Relaxed crystal structures

Bi4Se5 (P4/mmm), relaxed in r2SCAN+rVV10:
{"group": "P4/mmm", "cell": {"a": 4.161, "c": 14.97}, "sites": [["Bi", "1a", 0, 0, 0], ["Bi", "1b", 0, 0, 0.5], ["Bi", "2h", 0.5, 0.5, 0.2179], ["Se", "1c", 0.5, 0.5, 0], ["Se", "2g", 0, 0, 0.2011], ["Se", "2h", 0.5, 0.5, 0.4001]]}

Bi4Se5 (P-3m1), relaxed in r2SCAN+rVV10:
{"group": "P-3m1", "cell": {"a": 4.172, "c": 52.865}, "sites": [["Bi", "2d", "1/3", "2/3", 0.0169], ["Se", "2c", 0, 0, 0.0681], ["Bi", "2d", "2/3", "1/3", 0.0977], ["Se", "2d", "1/3", "2/3", 0.1333], ["Bi", "2c", 0, 0, 0.17], ["Se", "2d", "2/3", "1/3", 0.1989], ["Se", "2d", "1/3", "2/3", 0.2513], ["Bi", "2c", 0, 0, 0.2805], ["Se", "2d", "2/3", "1/3", 0.3166], ["Bi", "2d", "1/3", "2/3", 0.3531], ["Se", "2c", 0, 0, 0.3821], ["Se", "2d", "2/3", "1/3", 0.4346], ["Bi", "2d", "1/3", "2/3", 0.4637], ["Se", "1b", 0, 0, 0.5]]}

Bi4Se5 (P-3m1), relaxed in r2SCAN+rVV10:
{"group": "P-3m1", "cell": {"a": 4.402, "c": 15.417}, "sites": [["Se", "1a", 0, 0, 0], ["Bi", "2d", "1/3", "2/3", 0.1078], ["Se", "2d", "2/3", "1/3", 0.2052], ["Bi", "2c", 0, 0, 0.3309], ["Se", "2d", "1/3", "2/3", 0.4165]]}

Bi4Se5 (C2/m), relaxed in r2SCAN+rVV10:
{"group": "C2/m", "cell": {"a": 7.539, "b": 4.332, "c": 16.597, "beta": 88.63}, "sites": [["Se", "2a", 0, 0, 0], ["Bi", "4i", 0.3278, 0, 0.1101], ["Se", "4i", 0.656, 0, 0.1975], ["Se", "4i", -0.0035, 0, 0.3507], ["Bi", "4i", 0.3548, 0, 0.4273]]}

Bi4Se5 (P21/m), relaxed in r2SCAN+rVV10:
{"group": "P2_1/m", "cell": {"a": 10.183, "b": 4.201, "c": 12.44, "beta": 87.89}, "sites": [["Bi", "2e", 0.1074, 0.25, 0.981], ["Bi", "2e", 0.7628, 0.25, 0.2986], ["Bi", "2e", 0.3287, 0.25, 0.4194], ["Bi", "2e", 0.5619, 0.25, 0.8596], ["Se", "2e", 0.634, 0.25, 0.0828], ["Se", "2e", 0.2496, 0.25, 0.206], ["Se", "2e", 0.8468, 0.25, 0.5132], ["Se", "2e", 0.4556, 0.25, 0.6398], ["Se", "2e", 0.058, 0.25, 0.7609]]}

Bi4Se5 (C2/m), relaxed in r2SCAN+rVV10:
{"group": "C2/m", "cell": {"a": 13.842, "b": 4.113, "c": 9.897, "beta": 70.56}, "sites": [["Se", "2a", 0, 0, 0], ["Bi", "4i", 0.6616, 0, 0.8909], ["Se", "4i", 0.3142, 0, 0.8079], ["Bi", "4i", 0.9937, 0, 0.6619], ["Se", "4i", 0.6394, 0, 0.6072]]}

Bi4Se5 (C2/m), relaxed in r2SCAN+rVV10:
{"group": "C2/m", "cell": {"a": 23.337, "b": 4.184, "c": 27.396, "beta": 87.89}, "sites": [["Se", "2a", 0, 0, 0], ["Bi", "4i", 0.5978, 0, 1.0001], ["Se", "4i", 0.1808, 0, 0.0075], ["Se", "4i", 0.5765, 0, 0.1106], ["Bi", "4i", 0.1734, 0, 0.112], ["Bi", "4i", 0.9779, 0, 0.111], ["Se", "4i", 0.7568, 0, 0.1208], ["Se", "4i", 0.3953, 0, 0.1045], ["Se", "4i", 0.1512, 0, 0.223], ["Bi", "4i", 0.7483, 0, 0.2244], ["Bi", "4i", 0.5531, 0, 0.2216], ["Se", "4i", 0.3313, 0, 0.2339], ["Se", "4i", 0.9705, 0, 0.2149], ["Se", "4i", 0.7242, 0, 0.3364], ["Bi", "4i", 0.3245, 0, 0.3375], ["Bi", "4i", 0.1281, 0, 0.3341], ["Se", "4i", 0.9066, 0, 0.3435], ["Se", "4i", 0.5445, 0, 0.3248], ["Bi", "4i", 0.7092, 0, 0.4454], ["Se", "4i", 0.2974, 0, 0.4482], ["Se", "4i", 0.1217, 0, 0.4371], ["Bi", "4i", 0.505, 0, 0.4444], ["Bi", "4i", 0.9119, 0, 0.4462]]}

Bi4Se5 (P-3m1), relaxed in r2SCAN+rVV10:
{"group": "P-3m1", "cell": {"a": 4.173, "c": 105.779}, "sites": [["Bi", "2d", "1/3", "2/3", 0.0134], ["Bi", "2c", 0, 0, 0.0301], ["Se", "2d", "2/3", "1/3", 0.0553], ["Bi", "2d", "1/3", "2/3", 0.0701], ["Se", "2c", 0, 0, 0.0878], ["Bi", "2d", "2/3", "1/3", 0.1062], ["Se", "2d", "1/3", "2/3", 0.1206], ["Se", "2c", 0, 0, 0.1467], ["Bi", "2d", "2/3", "1/3", 0.1613], ["Se", "2d", "1/3", "2/3", 0.1793], ["Bi", "2c", 0, 0, 0.1976], ["Se", "2d", "2/3", "1/3", 0.2121], ["Se", "2d", "1/3", "2/3", 0.2383], ["Bi", "2c", 0, 0, 0.2528], ["Se", "2d", "2/3", "1/3", 0.2709], ["Bi", "2d", "1/3", "2/3", 0.2892], ["Se", "2c", 0, 0, 0.3037], ["Se", "2d", "2/3", "1/3", 0.3299], ["Bi", "2d", "1/3", "2/3", 0.3444], ["Se", "2c", 0, 0, 0.3626], ["Bi", "2d", "2/3", "1/3", 0.3807], ["Se", "2d", "1/3", "2/3", 0.3953], ["Se", "2c", 0, 0, 0.4215], ["Bi", "2d", "2/3", "1/3", 0.436], ["Se", "2d", "1/3", "2/3", 0.4542], ["Bi", "2c", 0, 0, 0.4724], ["Se", "2d", "2/3", "1/3", 0.4869]]}

Bi4Se5 (R-3m), relaxed in r2SCAN+rVV10:
{"group": "R-3m", "cell": {"a": 4.161, "c": 160.113}, "sites": [["Bi", "6c", 0, 0, 0.6723], ["Se", "6c", 0, 0, 0.3569], ["Bi", "6c", 0, 0, 0.0333], ["Se", "6c", 0, 0, 0.7119], ["Bi", "6c", 0, 0, 0.3907], ["Se", "6c", 0, 0, 0.0669], ["Se", "6c", 0, 0, 0.751], ["Bi", "6c", 0, 0, 0.4273], ["Se", "6c", 0, 0, 0.1059], ["Bi", "6c", 0, 0, 0.7847], ["Se", "6c", 0, 0, 0.461], ["Se", "6c", 0, 0, 0.145], ["Bi", "6c", 0, 0, 0.8213], ["Se", "3b", 0, 0, 0.5]]}

Bi4Se5 (P-3m1), relaxed in r2SCAN:
{"group": "P-3m1", "cell": {"a": 4.188, "c": 54.636}, "sites": [["Bi", "2d", "1/3", "2/3", 0.0163], ["Se", "2c", 0, 0, 0.0703], ["Bi", "2d", "2/3", "1/3", 0.0988], ["Se", "2d", "1/3", "2/3", 0.1336], ["Bi", "2c", 0, 0, 0.1692], ["Se", "2d", "2/3", "1/3", 0.1971], ["Se", "2d", "1/3", "2/3", 0.2534], ["Bi", "2c", 0, 0, 0.2815], ["Se", "2d", "2/3", "1/3", 0.3167], ["Bi", "2d", "1/3", "2/3", 0.3522], ["Se", "2c", 0, 0, 0.3802], ["Se", "2d", "2/3", "1/3", 0.4366], ["Bi", "2d", "1/3", "2/3", 0.4646], ["Se", "1b", 0, 0, 0.5]]}

Bi4Se5 (P21/m), relaxed in r2SCAN:
{"group": "P2_1/m", "cell": {"a": 10.52, "b": 4.224, "c": 12.514, "beta": 86.27}, "sites": [["Bi", "2e", 0.1051, 0.25, 0.985], ["Bi", "2e", 0.753, 0.25, 0.2942], ["Bi", "2e", 0.3332, 0.25, 0.4211], ["Bi", "2e", 0.5596, 0.25, 0.8591], ["Se", "2e", 0.6314, 0.25, 0.0794], ["Se", "2e", 0.2578, 0.25, 0.2116], ["Se", "2e", 0.8351, 0.25, 0.5055], ["Se", "2e", 0.4564, 0.25, 0.642], ["Se", "2e", 0.071, 0.25, 0.7666]]}

Bi4Se5 (P21/m), relaxed in r2SCAN+rVV10:
{"group": "P2_1/m", "cell": {"a": 11.084, "b": 4.16, "c": 23.374, "beta": 98.58}, "sites": [["Bi", "2e", 0.0074, 0.25, 0.1527], ["Bi", "2e", 0.1772, 0.25, 0.9863], ["Bi", "2e", 0.2389, 0.25, 0.5951], ["Bi", "2e", 0.3957, 0.25, 0.4293], ["Bi", "2e", 0.5522, 0.25, 0.265], ["Bi", "2e", 0.638, 0.25, 0.8754], ["Bi", "2e", 0.799, 0.25, 0.7103], ["Bi", "2e", 0.97, 0.25, 0.5424], ["Se", "2e", 0.0461, 0.25, 0.7727], ["Se", "2e", 0.1476, 0.25, 0.3652], ["Se", "2e", 0.2813, 0.25, 0.207], ["Se", "2e", 0.3939, 0.25, 0.8095], ["Se", "2e", 0.4186, 0.25, 0.0492], ["Se", "2e", 0.5381, 0.25, 0.6513], ["Se", "2e", 0.6554, 0.25, 0.4899], ["Se", "2e", 0.7671, 0.25, 0.0895], ["Se", "2e", 0.7959, 0.25, 0.3273], ["Se", "2e", 0.9052, 0.25, 0.9311]]}
